Relaxed structures: Im-3m W(110) on P42/mnm ZnF2(100)

2 cells of W(110) on 1 of ZnF2(100), with [001] along [001]; the film is strained by +4.8% and −0.9% in the plane and −1.2% along its normal. The learned potential PET-MAD placed the film on the substrate, for up to three pairs of terminations. DFT then relaxed up to 6 Å on each side of the interface, with the rest of the substrate held and the rest of the film rigid, and the same atoms of each slab alone.

The interface (F16W12Zn8), relaxed in r2SCAN+rVV10:
36
Lattice="3.132 0 0 0 4.683 0 0 0 44.8" pbc="T T F"
F 3.129 1.725 7.092
Zn 1.564 2.306 8.065
F 3.131 3.37 8.941
F 1.568 0.973 9.555
Zn 0.001 0.006 10.44
F 1.568 3.748 11.343
F 0 1.41 11.878
Zn 1.566 2.341 12.784
F 0 3.265 13.708
F 1.566 0.924 14.202
Zn 0 0 15.126
F 1.566 3.76 16.049
F 0 1.418 16.544
Zn 1.566 2.341 17.467
F 0 3.265 18.391
F 1.566 0.924 18.886
Zn 0 0 19.809
F 1.579 3.793 20.761
F 0.025 1.478 21.166
Zn 1.604 2.333 22.134
F 0.052 3.178 23.142
F 1.589 0.726 23.357
Zn 3.131 0.017 24.467
F 1.748 2.546 25.296
W 2.781 1.393 26.798
W 1.363 3.971 26.816
W 1.304 1.556 28.968
W 2.909 3.862 28.984
W 2.876 1.546 31.185
W 1.342 3.891 31.174
W 1.333 1.554 33.389
W 2.899 3.896 33.389
W 2.901 1.551 35.595
W 1.335 3.893 35.595
W 1.339 1.549 37.71
W 2.905 3.89 37.71

The strained slab of Im-3m W(110) alone (W12), relaxed in r2SCAN+rVV10:
12
Lattice="3.132 0 0 0 4.683 0 0 0 24" pbc="T T F"
W 3.106 1.621 6.584
W 1.54 3.963 6.584
W 1.54 1.621 8.69
W 3.106 3.963 8.69
W 3.106 1.622 10.904
W 1.54 3.964 10.904
W 1.539 1.623 13.106
W 3.105 3.965 13.106
W 3.108 1.62 15.311
W 1.542 3.962 15.311
W 1.546 1.618 17.427
W 3.112 3.959 17.427
